Relaxed surfaces of NaFeO2 (Pna21)

Miller indices refer to the conventional cell with roughly a = 5.7 Å, b = 7.1 Å, c = 5.4 Å. A slab's termination, or an adsorbate's site, needn't be the most stable one. Unless it was free, the lattice is the bulk crystal's, which may come from another functional.

A (110) slab (12 Fe, 12 Na and 24 O atoms), relaxed in r2SCAN with the first 16 atoms held:
48
Lattice="5.3709 0 0 0 9.0582 0 0 0 27.4128" pbc="T T F"
Na 5.305 0.768 11.846
O 2.253 1.116 11.832
Na 2.619 7.927 12.241
O 4.938 7.579 12.254
Na 5.305 3.95 12.928
O 2.253 3.861 13.264
Fe 2.69 2.049 13.388
O 4.523 1.923 13.67
Fe 0.004 7.067 13.997
O 1.837 6.765 14.059
O 4.523 5.481 14.45
Fe 2.69 5.179 14.511
O 1.837 1.264 14.839
Fe 0.004 1.139 15.12
O 4.938 8.384 15.244
Na 2.619 8.296 15.581
Na 0.002 6.065 7.556
O 2.346 6.371 7.691
Na 2.692 4.122 7.771
O 4.958 3.933 7.868
Na 0 0.446 8.561
O 2.266 0.18 8.949
Fe 2.697 7.476 8.96
O 4.538 7.455 9.182
Fe 0.005 3.5 9.535
O 1.835 3.146 9.632
O 4.533 1.903 10.046
Fe 2.709 1.589 10.087
O 1.829 6.793 10.418
Fe 5.351 6.654 10.678
O 4.952 4.846 10.803
Na 2.611 4.716 11.093
Na 5.317 4.276 16.165
O 2.252 4.66 16.26
O 4.97 2.047 16.716
Na 2.618 2.425 16.681
Na 5.339 7.501 17.385
O 2.247 7.39 17.657
Fe 2.707 5.586 17.819
O 4.553 5.473 17.997
Fe 0.003 1.559 18.491
O 1.857 1.335 18.613
Fe 2.792 8.832 18.627
O 4.555 9.025 18.886
Fe 0.131 4.516 19.207
O 1.911 4.779 19.283
O 4.894 2.888 19.704
Na 2.681 2.832 20.098

A (100) slab (8 Fe, 8 Na and 16 O atoms), relaxed in r2SCAN:
32
Lattice="5.3709 0 0 0 7.0632 0 0 0 24.6223" pbc="T T F"
O 4.909 5.928 7.516
Na 2.65 6.121 7.496
Fe 2.774 2.666 8.04
O 4.537 2.876 7.952
O 1.849 4.17 8.371
Na 5.3 0.793 8.479
Fe 5.351 4.496 8.452
O 2.236 1.051 8.685
O 4.945 4.697 10.294
Fe 2.68 0.871 10.52
Na 2.623 4.491 10.538
O 4.504 0.621 10.678
O 1.817 6.473 11.231
Na 5.3 2.675 11.257
Fe 5.357 6.172 11.336
O 2.24 2.41 11.475
O 4.925 5.942 13.147
Fe 2.672 2.641 13.287
O 4.503 2.941 13.392
Na 2.614 6.207 13.365
O 1.818 4.152 13.944
Na 5.308 0.959 14.084
Fe 5.366 4.402 14.102
O 2.259 1.165 14.328
O 4.922 4.583 15.937
Na 2.614 4.325 16.144
Fe 2.666 0.964 16.171
O 4.535 0.639 16.252
Fe 0.088 6.198 16.583
O 1.852 6.407 16.671
O 2.224 2.396 17.107
Na 5.336 2.589 17.126

A (110) slab (24 Fe, 24 Na and 48 O atoms), relaxed in r2SCAN with the first 34 atoms held:
96
Lattice="9.0582 0 0 0 10.7419 0 0 0 28.0865" pbc="T T F"
Na 0.399 0.066 11.832
Na 0.399 5.437 11.832
O 0.31 3.118 12.169
O 0.31 8.489 12.169
Fe 7.556 2.681 12.293
Fe 7.556 8.052 12.293
O 7.431 0.848 12.574
O 7.431 6.219 12.574
Fe 3.516 5.366 12.902
Fe 3.516 10.737 12.902
O 3.214 3.534 12.963
O 3.214 8.905 12.963
O 1.93 0.848 13.354
Fe 1.628 2.681 13.416
O 1.93 6.219 13.354
Fe 1.628 8.052 13.416
O 6.772 3.534 13.743
O 6.772 8.905 13.743
Fe 6.646 5.366 14.024
Fe 6.646 10.737 14.024
O 4.834 0.433 14.148
O 4.834 5.804 14.148
Na 4.745 2.752 14.485
Na 4.745 8.122 14.485
Na 0.768 0.066 15.172
O 1.116 3.118 15.159
Na 0.768 5.437 15.172
O 1.116 8.489 15.159
O 7.579 0.433 15.581
Na 7.927 2.752 15.567
O 7.579 5.804 15.581
Na 7.927 8.122 15.567
Na 3.95 0.066 16.254
Na 3.95 5.437 16.254
Na 5.944 5.527 7.358
O 5.835 8.271 7.715
O 5.837 3.284 7.799
Fe 4.227 2.582 8.143
O 3.879 6.173 8.116
Fe 4.14 7.948 8.089
O 3.842 0.857 8.171
O 8.785 3.463 8.536
O 8.747 8.915 8.561
Fe 8.951 10.676 8.679
Fe 7.176 2.705 8.95
Fe 8.961 5.224 8.86
O 7.434 6.21 8.908
Fe 7.165 8.045 8.949
O 7.48 0.88 8.97
O 3.268 3.499 9.381
O 3.269 8.876 9.369
Fe 3.132 5.346 9.599
Fe 3.128 10.723 9.588
O 1.304 0.384 9.734
O 1.358 5.818 9.792
Na 1.234 2.695 10.046
Na 1.221 8.089 10.036
Na 6.253 0.068 10.702
O 6.641 3.101 10.714
Na 6.295 5.418 10.749
O 6.648 8.482 10.702
O 4.022 0.442 11.149
O 4.061 5.799 11.153
Na 4.427 8.104 11.238
Na 4.428 2.749 11.251
O 3.854 3.068 16.583
O 3.884 8.463 16.593
Fe 2.047 2.641 16.73
Fe 2.065 8.106 16.739
O 1.863 0.823 17.028
O 1.898 6.253 17
Fe 7.062 5.327 17.325
Fe 7.071 10.694 17.276
O 6.748 3.5 17.408
O 6.833 8.854 17.409
O 5.477 0.737 17.792
Fe 5.16 2.592 17.877
O 5.532 6.234 17.863
Fe 5.19 8.092 17.923
O 1.224 3.506 18.187
O 1.335 8.904 18.256
Fe 1.23 5.314 18.417
O 8.517 5.712 18.438
Fe 1.052 0.027 18.565
O 8.241 0.355 18.665
Na 8.431 7.933 18.674
Na 8.287 2.655 18.857
Na 3.878 0.303 19.404
O 4.773 8.819 19.55
O 4.618 2.845 19.568
Na 4.559 5.094 19.563
O 2.352 5.602 19.703
Na 2.726 7.944 19.828
Na 6.468 10.253 19.877
O 1.814 0.684 20.027
Na 2.435 2.864 20.036

A (320) slab (28 Fe, 28 Na and 56 O atoms, net moment 1.1 μB), relaxed in r2SCAN with the first 51 atoms held:
112
Lattice="5.3709 0 0 0 24.0344 0 0 0 26.6025" pbc="T T F"
Na 2.619 0.117 10.817
Fe 2.69 12.186 10.846
Na 2.619 18.175 10.8
O 2.253 20.46 10.812
Fe 2.69 6.153 10.859
O 4.523 6.461 10.854
O 4.523 12.011 11.099
O 2.253 13.991 11.058
O 1.837 11.149 12.128
O 4.938 9.169 12.169
O 4.938 2.7 12.416
Na 5.305 4.984 12.428
Fe 0.004 10.974 12.381
O 1.837 16.699 12.373
Fe 0.004 17.007 12.368
Na 5.305 23.043 12.41
Na 2.619 3.045 12.466
O 2.253 5.329 12.478
Na 2.619 9.02 12.484
Fe 2.69 15.057 12.526
O 4.523 15.365 12.521
Fe 2.69 21.09 12.513
O 2.253 22.894 12.724
O 4.523 20.915 12.766
O 4.938 18.073 13.836
O 1.837 20.052 13.794
O 1.837 1.568 14.04
Fe 0.004 1.876 14.035
Fe 0.004 19.877 14.048
Na 5.305 7.912 14.077
O 4.938 11.604 14.082
Na 2.619 11.948 14.133
Na 5.305 13.888 14.094
O 2.253 14.232 14.145
O 4.523 0.234 14.187
Fe 2.69 5.959 14.179
Na 2.619 17.924 14.151
Fe 2.69 23.96 14.193
O 4.523 5.784 14.433
O 2.253 7.764 14.391
O 4.938 2.942 15.503
O 1.837 4.921 15.461
Fe 0.004 4.746 15.714
O 1.837 10.472 15.706
Fe 0.004 10.779 15.701
Na 5.305 16.816 15.743
O 4.938 20.508 15.749
Na 2.619 2.793 15.817
Na 2.619 20.852 15.8
Na 5.305 22.792 15.761
O 2.253 23.136 15.812
Na 2.682 0.165 7.416
Na 5.336 20.435 7.428
Na 5.363 2.104 7.515
O 4.953 23.982 7.453
O 2.33 2.395 7.708
O 2.213 20.202 7.743
O 4.565 18.307 7.789
Fe 2.787 18.489 7.789
O 1.859 17.311 8.784
Na 2.629 15.13 9.038
O 4.9 15.419 8.952
Fe 5.358 17.119 9.038
Fe 5.366 23.245 9.011
Na 5.347 11.184 9.139
O 1.832 22.912 9.081
Fe 2.685 3.228 9.169
Na 5.364 5.267 9.153
O 4.935 8.977 9.227
Na 2.651 9.273 9.181
Fe 2.69 21.294 9.194
O 4.52 21.58 9.196
O 2.273 11.518 9.284
O 4.528 3.154 9.379
O 2.255 4.965 9.489
O 4.934 0.292 10.504
O 1.824 2.273 10.469
Fe 5.347 2.089 10.695
O 1.814 7.772 10.694
Fe 5.361 8.129 10.691
Na 5.305 14.157 10.73
O 4.966 17.845 10.749
Na 5.309 20.11 10.753
O 4.52 9.157 15.834
Fe 2.68 8.81 15.881
Fe 2.685 14.82 15.858
O 2.215 16.617 16.038
O 4.534 14.69 16.093
Fe 0.105 13.511 17.092
O 1.891 13.701 17.112
O 4.888 11.821 17.195
Fe 2.758 17.888 17.225
Na 5.33 1.648 17.427
O 4.925 5.47 17.405
O 2.234 8.052 17.413
Fe 5.345 19.685 17.401
Na 2.627 5.875 17.497
Na 5.333 7.794 17.47
Na 2.648 11.541 17.52
O 4.523 18.045 17.486
O 1.829 19.431 17.485
Fe 2.687 23.758 17.529
O 2.263 1.55 17.746
O 4.522 23.623 17.73
Fe 0.122 4.342 18.715
Fe 0.108 22.432 18.715
O 1.888 22.71 18.82
O 4.866 20.738 18.858
Fe 2.767 2.767 19.011
O 1.898 4.328 19.083
O 4.531 2.891 19.23
Na 2.653 20.627 19.232

A (210) slab (16 Fe, 16 Na and 32 O atoms, net moment 1 μB), relaxed in r2SCAN with the first 25 atoms held:
64
Lattice="5.3709 0 0 0 15.2223 0 0 0 24.7548" pbc="T T F"
O 2.253 6.683 10.449
O 4.938 10.534 10.563
Na 2.619 10.871 10.651
Na 5.305 12.803 10.825
O 2.253 13.14 10.913
O 4.938 1.769 11.026
O 1.837 3.741 11.202
Na 2.619 1.586 11.323
Fe 0.004 3.539 11.434
Fe 2.69 7.582 12.025
O 4.523 7.888 12.054
O 1.837 9.231 12.053
Fe 0.004 9.537 12.082
Fe 2.69 13.58 12.673
Na 5.305 0.311 12.785
O 4.523 13.378 12.906
O 2.253 0.128 13.081
O 4.938 3.979 13.194
Na 2.619 4.316 13.282
Na 5.305 6.248 13.456
O 2.253 6.585 13.544
O 4.938 10.436 13.658
O 1.837 12.408 13.833
Na 2.619 10.254 13.954
Fe 0.004 12.207 14.066
Na 5.333 13.445 7.551
O 4.552 11.31 7.668
Fe 2.775 11.494 7.694
O 2.206 13.202 7.845
O 4.926 1.912 8.077
Na 2.642 2.196 8.056
Na 5.336 4.113 8.239
O 2.269 4.413 8.405
O 4.894 8.317 8.506
Na 2.623 8.024 8.565
O 1.847 10.22 8.559
Fe 5.345 9.997 8.787
O 1.814 0.556 9.429
Fe 5.357 0.905 9.438
Fe 2.679 14.152 9.392
O 4.514 14.455 9.396
Fe 2.686 4.902 10.032
Na 5.305 6.886 10.146
O 4.52 4.731 10.293
Fe 2.668 1.009 14.676
O 4.511 1.33 14.66
O 1.832 2.69 14.693
Fe 5.367 2.953 14.706
Fe 2.697 6.966 15.315
Na 5.338 8.902 15.394
O 4.538 6.799 15.529
O 2.272 8.752 15.74
O 4.927 12.733 15.831
Na 2.626 13.129 15.956
O 2.222 0.083 16.111
Na 5.323 15.034 16.147
O 4.885 3.813 16.314
Fe 0.116 5.5 16.369
O 1.899 5.736 16.446
Na 2.646 3.536 16.62
Fe 0.129 11.449 16.984
Fe 2.783 9.845 17.111
O 4.549 9.94 17.334
O 1.909 11.388 17.334

A (210) slab (32 Fe, 32 Na and 64 O atoms), relaxed in r2SCAN with the first 52 atoms held:
128
Lattice="5.3709 0 0 0 30.4446 0 0 0 25.4023" pbc="T T F"
Na 5.305 13.42 10.801
Na 5.305 28.642 10.801
O 4.523 11.266 10.922
O 4.523 26.488 10.922
O 2.253 13.238 11.097
O 2.253 28.46 11.097
O 4.938 1.866 11.21
O 4.938 17.089 11.21
Na 2.619 2.203 11.298
Na 2.619 17.425 11.298
Na 5.305 4.135 11.472
Na 5.305 19.358 11.472
O 2.253 4.472 11.56
O 2.253 19.694 11.56
O 4.938 8.323 11.674
O 4.938 23.546 11.674
O 1.837 10.295 11.849
O 1.837 25.518 11.849
Na 2.619 8.141 11.97
Na 2.619 23.363 11.97
Fe 0.004 10.094 12.082
Fe 0.004 25.316 12.082
O 1.837 0.563 12.701
Fe 0.004 0.87 12.729
Fe 2.69 14.137 12.673
O 4.523 14.443 12.702
O 1.837 15.785 12.701
Fe 0.004 16.092 12.729
Fe 2.69 29.359 12.673
O 4.523 29.665 12.702
Fe 2.69 4.912 13.32
Fe 2.69 20.135 13.32
Na 5.305 6.865 13.432
Na 5.305 22.088 13.432
O 4.523 4.711 13.553
O 4.523 19.933 13.553
O 2.253 6.683 13.728
O 2.253 21.905 13.728
O 4.938 10.534 13.842
O 4.938 25.756 13.842
Na 2.619 10.871 13.93
Na 2.619 26.093 13.93
Na 5.305 12.803 14.104
Na 5.305 28.025 14.104
O 2.253 13.14 14.192
O 2.253 28.362 14.192
O 4.938 1.769 14.305
O 4.938 16.991 14.305
O 1.837 3.741 14.481
O 1.837 18.963 14.481
Na 2.619 1.586 14.602
Na 2.619 16.808 14.602
O 4.592 27.507 7.418
O 1.861 28.951 7.421
Fe 0.095 29.049 7.643
Fe 2.812 27.443 7.772
Na 5.339 4.895 8.142
Na 5.325 20.006 8.19
O 4.587 2.708 8.307
O 4.549 17.862 8.317
Fe 2.772 18.051 8.34
Fe 2.804 2.944 8.388
O 2.204 4.633 8.446
O 2.201 19.758 8.488
Na 2.631 23.862 8.613
O 4.93 8.438 8.693
Na 2.648 8.74 8.691
O 4.899 23.608 8.67
Na 5.313 25.779 8.803
Na 5.338 10.639 8.874
O 2.241 26.159 8.927
O 4.957 30.14 9.015
O 2.266 10.956 9.054
O 1.853 1.646 9.228
Na 2.622 14.582 9.219
O 4.895 14.872 9.168
O 1.844 16.777 9.207
Fe 0.012 1.481 9.44
Fe 5.344 16.553 9.436
Na 2.652 29.988 9.361
Fe 2.684 5.501 10.048
Fe 2.677 20.703 10.039
O 4.52 5.782 10.051
O 1.823 7.122 10.092
Fe 5.36 7.461 10.084
O 4.511 20.986 10.054
O 1.817 22.331 10.082
Fe 5.35 22.659 10.08
Fe 2.686 11.453 10.675
Fe 2.691 26.675 10.695
Fe 0 3.553 14.727
Fe 0.006 18.776 14.708
Fe 2.675 7.546 15.319
O 4.508 7.885 15.31
Fe 2.665 22.792 15.322
O 4.503 23.12 15.321
O 1.826 24.465 15.348
O 1.835 9.225 15.351
Fe 5.37 9.505 15.354
Fe 5.363 24.748 15.363
Fe 2.698 13.526 15.962
Na 5.337 15.464 16.042
Fe 2.659 28.897 15.966
O 2.21 0.135 16.235
Na 5.308 0.424 16.183
O 4.539 13.361 16.175
O 4.53 28.674 16.196
O 4.952 4.051 16.349
O 2.271 15.311 16.387
Na 2.653 4.368 16.528
O 4.927 19.292 16.476
Na 2.628 19.672 16.599
Na 5.334 6.266 16.712
O 2.245 6.569 16.71
O 2.215 21.843 16.733
Na 5.317 21.589 16.79
O 4.887 25.692 16.914
O 4.891 10.374 16.955
Fe 0.119 12.063 17.014
O 1.902 12.298 17.096
Fe 0.087 27.4 17.062
O 1.864 27.588 17.086
Na 2.64 25.444 17.213
Na 2.654 10.111 17.261
Fe 0.127 18.008 17.631
Fe 2.782 16.402 17.759
O 4.548 16.501 17.983
O 1.907 17.945 17.985
